Relaxed structures from a DFT study of the In vacancy at the perfect screw dislocation in InP (F-43m)

They can include metastable forms and reference structures, such as a clean host or a free molecule. Learned potentials proposed many of the starting structures, and made any amorphous part.

The defect in the dipole's cell (In287P288, charge +3), relaxed in r2SCAN:
575
Lattice="22.1075 -20.4519 2.0873 21.4886 20.4519 -2.0897 0 0 16.707" pbc="T T T"
In 31.328 10.667 -1.048
P 14.395 9.729 -0.785
P 28.915 9.844 -0.806
In 14.391 7.171 -0.69
P 26.536 6.439 -0.573
P 21.654 9.808 -0.569
In 16.803 10.595 -0.633
In 24.066 10.675 -0.614
P 16.796 13.154 -0.607
P 24.052 13.234 -0.552
In 26.467 14.096 -0.65
P 19.263 6.382 -0.528
In 21.671 7.252 -0.505
In 19.203 14.023 -0.521
In 19.303 3.831 -0.35
P 19.172 16.579 -0.361
P 24.26 3.03 -0.255
In 26.704 3.899 -0.303
In 21.573 17.457 -0.343
In 17.106 0.415 -0.022
In 42.335 0.416 0.022
In 24.245 0.482 0.04
P 21.476 20.005 -0.036
P 14.775 -0.521 0.057
In 6.012 0.494 0.097
In 21.9 -2.963 0.314
P 26.752 -3.786 0.442
In 14.699 -3.063 0.421
P 5.912 3.035 0.416
In 37.402 3.761 0.399
In 29.166 -2.943 0.536
P 35 2.846 0.544
P 12.347 -4.033 0.736
In 8.323 3.848 0.683
In 12.287 -6.55 0.813
P 8.327 6.418 0.794
P 31.617 -7.215 0.881
In 32.578 7.286 0.899
In 31.634 -9.79 0.998
P 10.745 9.782 1.033
P 32.563 9.833 0.999
In 10.745 7.214 1.145
P 9.837 -7.229 1.166
In 34.008 -6.352 1.24
P 30.191 6.419 1.213
P 33.932 -3.74 1.345
In 13.165 10.604 1.258
In 27.713 10.671 1.325
P 13.237 2.897 1.391
P 15.619 6.343 1.432
P 27.701 13.242 1.404
In 7.34 -2.877 1.549
P 11.151 -0.606 1.525
In 30.659 3.894 1.536
In 18.029 7.207 1.541
In 25.303 7.282 1.511
P 18.019 9.765 1.47
P 25.288 9.838 1.464
In 20.428 10.633 1.52
In 15.572 14.016 1.462
P 4.944 -3.792 1.63
In 36.38 -3.007 1.632
In 15.635 3.784 1.601
P 22.893 6.41 1.589
P 20.414 13.191 1.566
In 22.822 14.058 1.554
P 22.785 16.614 1.728
P 20.534 2.976 1.764
P 28.096 3.108 1.785
In 22.94 3.857 1.769
P 36.124 -0.466 2.004
In 13.459 0.388 2.015
P 18.215 -0.454 2.131
P 25.515 -0.36 2.147
In 2.369 0.448 2.07
In 20.606 0.431 2.093
In 38.597 0.387 2.092
In 27.906 0.583 2.134
P 7.235 -0.353 2.164
P 20.784 -17.487 2.398
In 23.189 -16.605 2.409
P 23.141 -3.805 2.423
In 18.286 -3.006 2.403
P 15.888 -3.879 2.533
In 25.545 -2.914 2.496
P 38.59 2.928 2.479
In 4.709 3.874 2.52
P 23.174 -14.048 2.567
In 18.326 -13.252 2.592
In 20.737 -9.814 2.623
P 20.739 -7.249 2.574
In 23.145 -6.37 2.592
In 33.411 3.779 2.574
P 15.918 -14.129 2.683
In 25.581 -13.179 2.651
P 18.33 -10.69 2.668
P 25.583 -10.614 2.685
P 27.99 -7.177 2.745
In 15.897 -6.435 2.669
P 30.389 -3.756 2.749
In 11.035 -3.015 2.697
In 27.989 -9.743 2.832
P 9.554 3.131 2.845
In 13.5 -9.836 2.87
P 13.493 -7.284 2.915
In 30.409 -6.346 2.931
P 33.788 6.336 2.902
In 9.48 0.594 3.086
In 31.33 10.655 3.139
P 35.27 -7.283 3.299
In 8.625 -6.334 3.305
P 11.984 6.351 3.282
In 11.991 3.779 3.405
In 28.98 7.183 3.356
P 14.378 9.772 3.387
P 28.931 9.766 3.375
P 8.658 -3.758 3.505
In 32.715 -2.958 3.518
In 14.392 7.205 3.486
In 16.794 10.613 3.54
In 26.461 14.081 3.518
P 19.249 6.36 3.646
P 26.531 6.428 3.586
P 21.646 9.795 3.607
In 24.057 10.662 3.562
P 16.781 13.175 3.561
P 24.047 13.221 3.623
P 37.65 -3.876 3.679
P 16.868 2.924 3.736
In 21.656 7.237 3.665
In 19.192 14.036 3.655
In 3.7 -2.959 3.761
In 40.057 -3.013 3.816
In 19.279 3.803 3.82
In 26.602 3.881 3.751
P 19.154 16.594 3.811
In 21.559 17.469 3.836
P 24.184 3.01 3.86
P 39.951 -0.464 4.088
P 3.53 -0.421 4.149
In 42.352 0.416 4.142
P 30.994 0.904 4.121
P 21.447 20.018 4.137
P 21.837 -0.435 4.183
In 16.9 0.386 4.157
In 5.901 0.456 4.236
In 24.214 0.465 4.171
In 35.001 0.481 4.212
P 14.461 -0.482 4.259
P 29.146 -0.309 4.278
P 24.414 -17.456 4.477
In 19.526 -16.654 4.502
P 19.504 -3.866 4.497
In 21.901 -2.985 4.485
P 26.772 -3.749 4.637
In 14.628 -3.031 4.596
P 5.939 3.019 4.593
In 37.262 3.792 4.558
P 19.537 -14.094 4.67
P 26.798 -14.021 4.744
In 21.947 -13.215 4.658
P 21.953 -10.651 4.713
P 17.114 -7.297 4.742
P 24.368 -7.207 4.698
In 19.517 -6.424 4.658
P 34.765 2.995 4.65
In 14.701 -13.28 4.804
In 17.113 -9.855 4.769
In 24.363 -9.775 4.76
In 26.777 -6.328 4.806
In 29.193 -2.906 4.796
In 29.206 -13.169 4.936
P 14.71 -10.725 4.913
P 29.206 -10.609 4.934
P 12.188 -3.777 4.887
P 32.598 -0.43 4.868
In 8.323 3.967 4.905
In 12.225 -6.373 4.984
P 8.315 6.501 4.983
In 32.518 7.134 5.029
P 31.625 -7.237 5.057
In 31.628 -9.804 5.169
P 32.524 9.715 5.172
P 10.748 9.798 5.212
P 30.181 6.054 5.33
In 10.754 7.232 5.319
P 9.827 -7.226 5.352
In 34.06 -6.493 5.377
P 34.095 -3.943 5.447
In 13.164 10.621 5.458
In 27.701 10.656 5.467
P 13.219 2.83 5.601
In 30.129 3.338 5.627
P 15.61 6.32 5.599
P 18.013 9.76 5.636
P 25.28 9.817 5.634
P 27.68 13.22 5.574
In 15.569 14.017 5.644
In 7.36 -2.927 5.701
In 18.019 7.198 5.714
In 25.289 7.256 5.673
In 20.423 10.632 5.692
P 20.414 13.193 5.735
In 22.824 14.065 5.725
P 4.949 -3.812 5.799
In 36.47 -3.013 5.776
In 15.619 3.753 5.785
P 22.88 6.4 5.759
P 27.65 2.935 5.897
P 20.522 2.966 5.931
In 22.927 3.847 5.926
P 22.795 16.624 5.893
In 9.456 0.555 6.045
P 36.436 -0.465 6.092
P 18.207 -0.477 6.224
In 20.593 0.418 6.225
In 38.808 0.419 6.214
P 25.339 -0.452 6.306
P 7.115 -0.418 6.289
In 2.356 0.45 6.276
In 27.708 0.413 6.281
In 13.353 0.346 6.446
P 20.775 -17.491 6.555
In 23.18 -16.613 6.572
P 23.093 -3.849 6.606
In 18.261 -3.026 6.558
P 38.587 2.948 6.585
P 23.171 -14.056 6.738
P 15.865 -3.913 6.663
In 25.489 -2.982 6.688
In 4.705 3.871 6.668
In 18.311 -13.258 6.774
In 25.579 -13.184 6.826
In 20.725 -9.83 6.802
P 20.72 -7.27 6.756
In 15.873 -6.472 6.827
In 23.125 -6.405 6.772
P 15.895 -14.112 6.882
P 18.317 -10.698 6.851
P 25.575 -10.624 6.859
P 27.981 -7.21 6.919
P 30.415 -3.824 6.938
In 13.454 -9.893 7.005
In 27.987 -9.774 7.002
P 13.461 -7.327 7.01
P 9.545 2.991 6.971
In 33.73 3.806 6.979
In 30.397 -6.389 7.109
In 11.035 -3.128 7.127
P 32.901 -0.605 7.115
P 33.75 6.361 7.111
In 31.313 10.612 7.294
In 28.955 7.134 7.407
P 35.257 -7.263 7.528
In 8.6 -6.362 7.492
In 32.835 -3.127 7.484
P 11.971 6.343 7.454
P 28.916 9.724 7.493
P 11.147 -0.612 7.614
In 11.946 3.776 7.557
P 14.391 9.734 7.551
P 8.605 -3.8 7.718
P 26.513 6.394 7.746
In 14.392 7.174 7.657
In 16.8 10.6 7.715
In 24.06 10.669 7.728
P 16.789 13.161 7.732
In 26.461 14.093 7.687
P 31.399 2.953 7.752
P 19.256 6.376 7.822
In 21.663 7.245 7.842
P 21.648 9.804 7.782
P 24.046 13.231 7.798
In 19.197 14.029 7.829
P 37.647 -3.875 7.877
In 3.712 -2.944 7.927
P 16.896 2.936 7.916
In 40.052 -3.009 8.003
In 19.293 3.823 7.993
In 26.499 3.851 7.994
P 19.169 16.587 7.983
In 21.571 17.463 8.007
In 35.14 0.374 8.15
P 24.101 2.985 8.054
P 39.953 -0.461 8.304
P 3.611 -0.402 8.323
In 17.101 0.406 8.325
In 42.347 0.421 8.339
P 21.473 20.013 8.299
P 14.77 -0.534 8.408
P 21.759 -0.443 8.369
P 28.911 -0.431 8.396
In 24.147 0.443 8.362
In 6.013 0.493 8.449
P 24.407 -17.452 8.646
In 19.522 -16.637 8.649
P 19.465 -3.868 8.672
In 21.864 -2.992 8.661
In 31.247 0.535 8.672
P 19.543 -14.086 8.843
In 21.952 -13.22 8.831
In 19.494 -6.427 8.833
P 26.739 -3.819 8.809
In 14.689 -3.077 8.771
P 5.913 3.033 8.766
In 37.415 3.767 8.76
P 26.799 -14.022 8.921
P 21.949 -10.661 8.889
In 17.093 -9.852 8.946
In 24.356 -9.795 8.939
P 17.087 -7.291 8.921
P 24.35 -7.236 8.876
In 29.145 -2.937 8.935
P 35.017 2.858 8.925
In 14.677 -13.251 8.998
In 26.758 -6.374 8.983
In 8.324 3.844 9.036
In 29.202 -13.153 9.145
P 14.676 -10.691 9.095
P 29.208 -10.596 9.124
P 12.338 -4.054 9.087
P 8.326 6.412 9.147
P 31.628 -7.229 9.244
In 12.273 -6.575 9.162
In 32.553 7.244 9.251
In 31.636 -9.799 9.356
P 10.747 9.77 9.389
P 32.547 9.801 9.361
P 9.827 -7.275 9.515
In 10.745 7.204 9.499
In 34.031 -6.391 9.591
P 30.116 6.501 9.576
In 13.172 10.578 9.611
In 27.712 10.653 9.609
P 34.009 -3.801 9.686
P 13.243 2.894 9.748
In 30.114 3.986 9.731
P 27.7 13.228 9.727
P 15.62 6.344 9.784
In 25.298 7.271 9.837
P 18.016 9.766 9.821
P 25.287 9.828 9.8
In 15.578 13.998 9.817
In 7.335 -2.882 9.901
P 11.153 -0.611 9.879
P 22.887 6.403 9.936
In 18.032 7.205 9.897
In 20.427 10.632 9.873
P 20.407 13.193 9.919
In 22.817 14.059 9.905
P 4.937 -3.794 9.979
In 36.443 -3.03 9.973
In 15.643 3.784 9.959
P 20.498 2.965 10.122
P 27.75 3.012 10.063
In 22.892 3.851 10.125
P 22.775 16.617 10.083
P 36.288 -0.484 10.288
In 13.464 0.384 10.368
In 38.718 0.395 10.405
In 2.368 0.451 10.417
In 27.718 0.456 10.447
P 18.195 -0.465 10.488
P 7.229 -0.357 10.52
P 25.346 -0.421 10.483
In 20.581 0.421 10.454
P 20.774 -17.482 10.71
In 23.183 -16.605 10.743
P 23.092 -3.84 10.771
In 18.272 -3.016 10.757
In 25.488 -2.962 10.841
P 38.668 2.932 10.803
P 23.172 -14.049 10.915
In 18.322 -13.254 10.949
P 20.718 -7.266 10.925
In 23.123 -6.398 10.942
P 15.875 -3.89 10.887
In 4.705 3.872 10.867
P 15.913 -14.125 11.042
In 25.58 -13.184 11.002
P 18.319 -10.694 11.02
P 25.582 -10.621 11.038
In 20.727 -9.827 10.975
In 15.884 -6.446 11.023
In 11.034 -3.02 11.047
P 27.996 -7.19 11.1
P 30.451 -3.767 11.104
In 33.799 3.804 11.11
In 13.481 -9.849 11.229
In 27.989 -9.752 11.185
P 9.553 3.126 11.199
P 13.481 -7.296 11.269
In 30.414 -6.345 11.288
P 33.791 6.361 11.277
In 9.476 0.588 11.438
In 31.286 0.606 11.541
In 31.337 10.684 11.486
In 8.624 -6.343 11.645
P 11.984 6.346 11.638
P 35.282 -7.317 11.657
In 28.896 7.337 11.691
P 14.379 9.764 11.749
P 28.908 9.881 11.714
P 31.383 3.14 11.753
In 11.991 3.775 11.759
In 14.395 7.199 11.843
P 8.657 -3.764 11.852
In 32.845 -3.056 11.853
P 26.505 6.447 11.935
In 16.795 10.608 11.898
In 24.067 10.657 11.908
P 16.779 13.17 11.926
In 26.466 14.073 11.853
P 37.674 -3.896 12.039
P 19.258 6.361 12.005
In 21.669 7.233 12.025
P 21.654 9.792 11.959
P 24.05 13.218 11.97
In 19.19 14.035 12.015
In 3.693 -2.958 12.113
P 16.879 2.929 12.102
In 26.51 3.898 12.115
In 40.073 -3.016 12.175
P 24.124 3.008 12.23
In 19.293 3.805 12.2
P 19.148 16.593 12.183
In 21.553 17.47 12.199
P 39.993 -0.465 12.444
P 3.517 -0.42 12.504
P 29.066 -0.34 12.539
In 16.907 0.391 12.522
In 35.322 0.394 12.514
In 42.385 0.421 12.499
In 24.175 0.464 12.543
P 21.438 20.018 12.514
P 14.467 -0.476 12.617
P 21.808 -0.44 12.552
In 5.891 0.456 12.59
P 24.41 -17.453 12.817
In 19.582 -16.642 12.839
In 21.888 -2.989 12.841
P 19.493 -3.868 12.853
P 5.931 3.019 12.945
In 37.475 3.801 12.942
P 19.552 -14.085 13.02
In 21.958 -13.21 13.01
P 24.354 -7.219 13.048
In 19.513 -6.424 13.012
P 26.741 -3.786 12.967
In 14.634 -3.023 12.952
P 33.026 -0.64 12.958
P 26.795 -14.023 13.096
P 21.952 -10.65 13.065
In 17.117 -9.849 13.123
In 24.361 -9.782 13.113
P 17.112 -7.293 13.096
In 29.136 -2.882 13.057
P 35.085 2.9 13.082
In 14.72 -13.266 13.167
In 26.762 -6.35 13.152
P 12.192 -3.764 13.24
In 29.204 -13.176 13.288
P 14.714 -10.715 13.271
P 29.202 -10.619 13.289
In 12.23 -6.358 13.335
In 8.317 3.964 13.256
P 8.311 6.497 13.337
P 31.628 -7.258 13.412
In 32.572 7.241 13.416
In 31.623 -9.82 13.523
P 32.555 9.802 13.53
P 10.746 9.791 13.568
P 9.832 -7.203 13.702
P 30.132 6.502 13.746
In 10.751 7.226 13.674
In 34.078 -6.581 13.758
P 34.138 -4.06 13.829
In 30.098 3.972 13.815
In 13.166 10.598 13.832
In 27.69 10.699 13.842
P 27.68 13.255 13.931
In 7.359 -2.926 14.048
P 13.221 2.835 13.958
P 15.614 6.322 13.958
In 25.302 7.271 14.046
P 18.019 9.76 13.993
P 25.284 9.829 13.995
In 20.431 10.63 14.045
In 15.568 13.998 14.019
P 4.949 -3.817 14.144
In 15.622 3.757 14.145
P 22.896 6.405 14.128
In 18.025 7.199 14.071
P 20.42 13.191 14.089
In 22.831 14.062 14.077
In 36.49 -3.083 14.153
P 27.744 3.063 14.216
P 22.799 16.621 14.249
P 20.56 2.979 14.315
In 22.977 3.855 14.343
In 9.451 0.555 14.399
P 36.565 -0.537 14.505
In 27.751 0.523 14.539
P 18.225 -0.462 14.592
P 7.109 -0.417 14.64
In 2.35 0.449 14.641
In 20.613 0.431 14.61
In 38.9 0.406 14.603
P 25.398 -0.402 14.654
In 13.355 0.352 14.801
P 20.803 -17.486 14.907
In 23.202 -16.607 14.925
In 18.275 -3.01 14.92
P 15.879 -3.892 15.021
P 23.114 -3.822 14.957
In 25.514 -2.948 15.017
P 38.69 2.933 14.992
In 4.703 3.873 15.025
P 23.18 -14.05 15.092
In 18.344 -13.235 15.128
P 20.732 -7.251 15.109
In 23.137 -6.382 15.122
P 15.939 -14.1 15.233
In 25.585 -13.179 15.181
P 18.335 -10.677 15.205
P 25.577 -10.62 15.214
In 20.741 -9.811 15.156
In 15.893 -6.448 15.184
P 30.392 -3.814 15.227
P 33.013 -0.662 15.188
In 33.847 3.79 15.23
P 27.977 -7.209 15.267
P 9.54 2.992 15.324
In 13.487 -9.843 15.363
In 27.988 -9.772 15.356
P 13.48 -7.287 15.365
In 30.391 -6.38 15.444
In 11.041 -3.117 15.48
P 33.782 6.357 15.454
In 8.605 -6.341 15.843
In 32.816 -3.171 15.784
P 31.405 3.135 15.813
P 11.969 6.343 15.809
P 35.261 -7.293 15.922
In 31.035 0.69 15.92
In 11.94 3.777 15.91
In 28.937 7.291 15.894
P 11.148 -0.602 15.968
P 8.609 -3.783 16.068
P 37.636 -3.896 16.28
In 3.717 -2.951 16.28
P 16.905 2.944 16.274
In 40.038 -3.017 16.38
In 35.187 0.393 16.458
P 39.941 -0.474 16.735
P 3.612 -0.407 16.681
P 21.841 -0.409 16.736
P 28.957 -0.4 16.724
P 24.406 -17.451 17.01
In 19.594 -16.627 17.026
P 19.497 -3.845 17.029
P 19.565 -14.076 17.199
In 21.968 -13.205 17.187
P 21.96 -10.646 17.244
P 24.361 -7.215 17.227
In 19.515 -6.406 17.19
P 26.799 -14.019 17.277
In 14.702 -13.241 17.343
In 17.112 -9.836 17.302
In 24.366 -9.777 17.293
P 17.107 -7.274 17.276
In 26.767 -6.351 17.328
P 14.697 -10.678 17.444
In 29.202 -13.149 17.5
P 29.207 -10.591 17.479
